Relaxed crystal structures

LiMnCrO4 (Imma), relaxed in PBE:
{"group": "Imma", "cell": {"a": 5.823, "b": 5.8, "c": 8.208}, "sites": [["Li", "4e", 0, 0.25, 0.1308], ["Mn", "4b", 0, 0, 0.5], ["Cr", "4d", 0.25, 0.25, 0.75], ["O", "8h", 0, 0.0205, 0.7326], ["O", "8i", 0.2208, 0.25, 0.509]]}

LiCoMnO4 (Imma), relaxed in PBE:
{"group": "Imma", "cell": {"a": 5.762, "b": 5.729, "c": 8.044}, "sites": [["Li", "4e", 0, 0.25, 0.1258], ["Mn", "4b", 0, 0, 0.5], ["Co", "4d", 0.25, 0.25, 0.75], ["O", "8h", 0, 0.0287, 0.7363], ["O", "8i", 0.2224, 0.25, 0.5106]]}

Li2NiMnO4 (P1), relaxed in PBE:
{"group": "P1", "cell": {"a": 5.015, "b": 5.781, "c": 5.014, "alpha": 106.53, "beta": 97.96, "gamma": 90.83}, "sites": [["Mn", "1a", 0, 0, 0], ["Mn", "1a", 0.5036, 0.7419, 0.0078], ["Ni", "1a", -0.0013, 0.49, 0.0038], ["Ni", "1a", 0.2597, 0.3641, 0.5026], ["Li", "1a", 0.2596, 0.8707, 0.5063], ["Li", "1a", 0.7428, 0.6159, 0.4981], ["Li", "1a", 0.4993, 0.2463, 0.0022], ["Li", "1a", 0.7528, 0.1233, 0.5146], ["O", "1a", 0.6127, 0.4526, 0.765], ["O", "1a", 0.9006, 0.2858, 0.2465], ["O", "1a", 0.1165, 0.1721, 0.7637], ["O", "1a", 0.355, 0.0394, 0.2314], ["O", "1a", 0.6512, 0.9269, 0.7864], ["O", "1a", 0.8544, 0.8059, 0.2201], ["O", "1a", 0.1491, 0.6961, 0.7759], ["O", "1a", 0.3759, 0.5669, 0.2414]]}

Li2Mn3Si2O8 (P1), relaxed in PBE:
{"group": "P1", "cell": {"a": 6.53, "b": 5.452, "c": 5.173, "alpha": 90.04, "beta": 90.01, "gamma": 89.72}, "sites": [["Mn", "1a", 0.245, 0.169, 0], ["Mn", "1a", 0.7555, 0.1778, -0.0022], ["Mn", "1a", 0.7375, 0.8272, 0.4921], ["Li", "1a", 0.2528, 0.8255, 0.4998], ["Li", "1a", 0.0139, 0.3636, 0.4913], ["Si", "1a", 0.0026, 0.6872, -0.0056], ["Si", "1a", 0.4912, 0.3324, 0.5029], ["O", "1a", -0.0007, 0.3969, 0.885], ["O", "1a", 0.4911, 0.6221, 0.4354], ["O", "1a", -0.0029, 0.6845, 0.3142], ["O", "1a", 0.499, 0.2773, 0.8171], ["O", "1a", 0.199, 0.8286, 0.8747], ["O", "1a", 0.7945, 0.8268, 0.8822], ["O", "1a", 0.283, 0.1947, 0.3923], ["O", "1a", 0.7068, 0.1982, 0.3883]]}

Li5Mn3Al2O10 (P-1), relaxed in PBE:
{"group": "P-1", "cell": {"a": 4.947, "b": 8.102, "c": 5.345, "alpha": 65.42, "beta": 103.1, "gamma": 111.98}, "sites": [["Mn", "1a", 0, 0, 0], ["Mn", "2i", 0.5979, 0.2038, 0.0145], ["Al", "2i", 0.2028, 0.4036, 0.0084], ["Li", "1h", 0.5, 0.5, 0.5], ["Li", "2i", 0.2983, 0.094, 0.4892], ["Li", "2i", 0.8906, 0.2995, 0.4939], ["O", "2i", 0.3464, 0.9631, 0.2357], ["O", "2i", 0.947, 0.1672, 0.2365], ["O", "2i", 0.5447, 0.3697, 0.2351], ["O", "2i", 0.1474, 0.5514, 0.2058], ["O", "2i", 0.7578, 0.7452, 0.1995]]}
